Relaxed surfaces of TiHf2N (Cmmm)

Miller indices refer to the conventional cell with roughly a = 4.7 Å, b = 9.2 Å, c = 3.1 Å. A slab's termination, or an adsorbate's site, needn't be the most stable one. Unless it was free, the lattice is the bulk crystal's, which may come from another functional.

A (100) slab (14 Hf, 7 N and 7 Ti atoms), relaxed in r2SCAN with the first 12 atoms held:
28
Lattice="3.1281 0 0 0 9.1702 0 0 0 28.7085" pbc="T T F"
Ti 0 0 12.069
Hf 1.564 3.122 12.069
N 0 4.585 12.069
Hf 1.564 6.048 12.069
N 0 0 14.354
Hf 1.564 1.463 14.354
Ti 0 4.585 14.354
Hf 1.564 7.707 14.354
Ti 0 0 16.639
Hf 1.564 3.122 16.639
N 0 4.585 16.639
Hf 1.564 6.048 16.639
N 0 4.585 7.295
Hf 1.564 3.101 7.437
Hf 1.564 6.069 7.437
Ti 0 0 7.749
Ti 0 4.585 9.733
Hf 1.564 1.495 9.795
Hf 1.564 7.675 9.795
N 0 0 9.876
N 0 0 18.832
Hf 1.564 1.495 18.913
Hf 1.564 7.675 18.913
Ti 0 4.585 18.976
Ti 0 0 20.959
Hf 1.564 3.101 21.272
Hf 1.564 6.069 21.272
N 0 4.585 21.413

A (130) slab (12 Hf, 6 N and 6 Ti atoms), relaxed in r2SCAN with the first 11 atoms held:
24
Lattice="3.1281 0 0 0 8.2464 0 0 0 30.1897" pbc="T T F"
Hf 1.564 4.884 12.527
Hf 1.564 2.062 12.636
Ti 0 7.596 12.581
N 0 1.249 13.852
Hf 1.564 0.435 15.068
Ti 0 3.148 15.122
Hf 1.564 5.86 15.176
N 0 5.047 16.392
Hf 1.564 4.233 17.608
Hf 1.564 1.412 17.717
Ti 0 6.946 17.663
Ti 0 0.67 7.616
Hf 1.564 3.204 7.93
N 0 2.107 8.965
Hf 1.564 6.233 9.86
Hf 1.564 0.965 10.007
Ti 0 3.63 10.369
N 0 5.655 11.224
N 0 0.587 18.962
Ti 0 2.617 19.815
Hf 1.564 8.235 20.281
Hf 1.564 5.195 20.487
N 0 4.075 21.52
Hf 1.564 2.714 22.114

A (010) slab (6 Hf, 3 N and 3 Ti atoms), relaxed in r2SCAN with the first 4 atoms held:
12
Lattice="3.1281 0 0 0 4.5695 0 0 0 27.096" pbc="T T F"
Hf 1.564 2.285 12.085
Ti 0 0 13.548
N 0 2.285 13.548
Hf 1.564 2.285 15.011
Hf 1.564 0 7.496
N 0 0 8.912
Ti 0 2.285 9.098
Hf 1.564 0 10.399
Hf 1.564 0 16.697
Ti 0 2.285 17.998
N 0 0 18.184
Hf 1.564 0 19.6

A (110) slab (16 Hf, 8 N and 8 Ti atoms), relaxed in r2SCAN with the first 14 atoms held:
32
Lattice="3.1281 0 0 0 10.2456 0 0 0 31.3594" pbc="T T F"
Hf 1.564 4.366 12.982
Hf 1.564 9.489 12.982
N 0 3.057 13.635
N 0 8.18 13.635
Hf 1.564 1.748 14.287
Hf 1.564 6.87 14.287
Ti 0 4.076 15.68
Ti 0 9.199 15.68
Hf 1.564 1.282 17.072
Hf 1.564 6.404 17.072
N 0 5.095 17.725
N 0 10.218 17.725
Hf 1.564 3.786 18.377
Hf 1.564 8.908 18.377
Ti 0 10.068 7.854
Hf 1.564 2.138 8.729
Hf 1.564 7.474 8.806
N 0 6.15 9.463
N 0 0.987 9.647
Hf 1.564 4.782 10.087
Hf 1.564 9.896 10.305
Ti 0 2.097 11.532
Ti 0 7.142 11.593
Ti 0 0.932 19.827
Ti 0 6.133 19.767
Hf 1.564 3.379 21.054
Hf 1.564 8.493 21.273
N 0 2.042 21.712
N 0 7.125 21.896
Hf 1.564 0.892 22.63
Hf 1.564 5.801 22.553
Ti 0 3.206 23.506
